Relaxed structures from a DFT study of the etch step *Ga + *OH + HF(g) + HF(g) → *Ga-F + HF(g) + H2O(g) (HF turning OH into H2O, with a second HF as the proton's relay) on GaN(10-10), with one OH on each top Ga and one H on each top N

They can include metastable forms, forms that only their symmetry keeps from distorting, and reference structures, such as a clean host or a free molecule. Many lattices were held, and may come from another functional. Learned potentials proposed many of the starting structures, and made any amorphous part.

A slab (1 F, 48 Ga, 23 H, 48 N and 11 O atoms), relaxed in r2SCAN+rVV10 with the first 66 atoms held:
131
Lattice="10.8451 0 0 -4.9375 9.0948 0 0 0 27.5" pbc="T T F"
H 3.904 1.335 6
H 6.695 2.85 6.001
H -1.358 4.366 6.001
H 1.434 5.881 6
H 4.227 7.397 6
H -3.826 8.913 6
O 1.875 0.175 6.474
O 4.667 1.692 6.474
O 7.458 3.207 6.474
O -0.595 4.723 6.474
O 2.197 6.238 6.474
O 4.99 7.754 6.474
H 8.355 1.286 7.27
H 0.302 2.801 7.27
H 3.094 4.317 7.27
H 5.886 5.833 7.27
H -2.167 7.349 7.27
H 0.626 8.865 7.27
Ga 1.416 0.73 8.147
Ga 4.208 2.245 8.147
Ga 7 3.761 8.147
Ga -1.053 5.277 8.147
Ga 1.739 6.793 8.147
Ga 4.531 8.308 8.147
N 8.535 0.926 8.213
N 0.482 2.442 8.213
N 3.275 3.957 8.213
N 6.067 5.473 8.213
N -1.986 6.989 8.213
N 0.806 8.505 8.213
Ga 6.812 0.773 9.089
N 3.098 0.956 9.089
Ga -1.241 2.288 9.089
N 5.89 2.471 9.089
Ga 1.551 3.804 9.089
N -2.163 3.987 9.089
Ga 4.343 5.32 9.089
N 0.629 5.503 9.089
Ga -3.71 6.836 9.089
N 3.421 7.019 9.089
Ga -0.918 8.352 9.089
N -4.632 8.535 9.089
Ga 0.002 0.001 10.917
N 7.124 0.199 10.915
Ga 2.794 1.516 10.917
N -0.929 1.715 10.915
Ga 5.586 3.032 10.918
N 1.863 3.231 10.915
Ga -2.467 4.548 10.918
N 4.656 4.747 10.915
Ga 0.325 6.064 10.917
N -3.397 6.262 10.915
Ga 3.117 7.58 10.917
N -0.605 7.778 10.915
Ga 5.424 0.001 11.837
N 1.702 0.199 11.839
Ga 8.216 1.518 11.838
N 4.494 1.715 11.839
Ga 0.163 3.033 11.837
N 7.285 3.231 11.841
Ga 2.955 4.549 11.837
N -0.767 4.746 11.839
Ga 5.747 6.064 11.838
N 2.025 6.262 11.839
Ga -2.306 7.58 11.837
N 4.817 7.778 11.839
Ga 1.4 0.759 13.676
N 8.523 0.958 13.667
Ga 4.188 2.276 13.676
N 0.47 2.473 13.669
Ga 6.982 3.789 13.676
N 3.257 3.988 13.67
Ga -1.07 5.308 13.676
N 6.049 5.501 13.667
Ga 1.72 6.824 13.677
N -1.999 7.023 13.675
Ga 4.512 8.338 13.674
N 0.788 8.535 13.674
Ga 6.823 0.761 14.591
N 3.099 0.956 14.608
Ga -1.232 2.278 14.589
N 5.889 2.473 14.6
Ga 1.559 3.79 14.596
N -2.162 3.991 14.602
Ga 4.351 5.304 14.594
N 0.627 5.506 14.607
Ga 7.137 6.822 14.582
N 3.422 7.019 14.598
Ga -0.905 8.337 14.607
N -4.632 8.538 14.599
Ga -0.009 0.02 16.427
N 7.133 0.206 16.411
Ga 2.792 1.538 16.437
N -0.923 1.722 16.417
Ga 5.579 3.046 16.43
N 1.865 3.234 16.426
Ga -2.476 4.564 16.429
N 4.654 4.743 16.422
Ga 0.326 6.079 16.44
N 7.438 6.258 16.408
Ga 3.111 7.599 16.426
N -0.602 7.778 16.455
N 1.716 0.173 17.313
N 4.516 1.682 17.317
N 7.304 3.204 17.308
N -0.754 4.724 17.318
N 2.049 6.236 17.311
Ga -2.312 7.559 17.327
N 4.837 7.752 17.307
Ga 8.235 1.49 17.361
Ga 0.18 3.005 17.368
Ga 2.972 4.522 17.378
Ga 5.756 6.034 17.367
Ga 0.524 9.069 17.398
H 1.844 6.615 18.247
H 4.627 8.108 18.247
H 1.511 0.518 18.259
H 4.308 2.043 18.256
H 7.094 3.552 18.251
H -0.939 5.051 18.272
O 8.5 0.803 19.034
O 0.4 2.306 19.042
O 3.19 3.804 19.043
O 5.945 5.313 19.036
F -2.199 6.864 18.984
O 0.935 8.4 19.034
H 1.688 8.877 19.417
H 9.221 1.26 19.492
H 1.118 2.751 19.516
H 3.902 4.253 19.521
H 6.621 5.775 19.548
